Relaxed structures from a DFT study of the gas-phase ligand exchange AlF3 + AlH3 → AlHF2 + AlH2F

They can include metastable forms and fragments. Learned potentials proposed many of the starting structures.

A free molecule (1 Al, 2 F and 1 H atoms, singlet), relaxed in ωB97X-D3(BJ):
4
pbc="F F F"
Al -0.034 0.001 0.007
F 1.065 -0.145 1.222
F 0.532 0.112 -1.534
H -1.564 0.033 0.306

A free molecule (1 Al, 1 F and 2 H atoms, singlet), relaxed in ωB97X-D3(BJ):
4
pbc="F F F"
Al -0.047 -0.004 0.029
F 1.364 0.136 -0.826
H 0.017 0.296 1.574
H -1.333 -0.428 -0.776

The products' complex (2 Al, 3 F and 3 H atoms, singlet), relaxed in ωB97X-D3(BJ):
8
pbc="F F F"
Al 0.008 -0.517 1.266
F 0.918 0.359 2.324
F -0.965 0.634 0.261
F 0.927 -0.681 -0.285
Al -0.03 0.504 -1.32
H -0.779 -1.804 1.66
H -0.892 -0.303 -2.356
H 0.812 1.808 -1.549

An intermediate (2 Al, 3 F and 3 H atoms, singlet), relaxed in ωB97X-D3(BJ):
8
pbc="F F F"
Al 0.773 0.861 -0.564
F 1.108 2.268 0.215
F 0.984 -0.543 0.526
F 1.366 0.535 -2.061
Al -0.821 -0.92 0.604
H -1.138 -2.197 -0.252
H -0.876 0.492 -0.47
H -1.395 -0.494 2.002
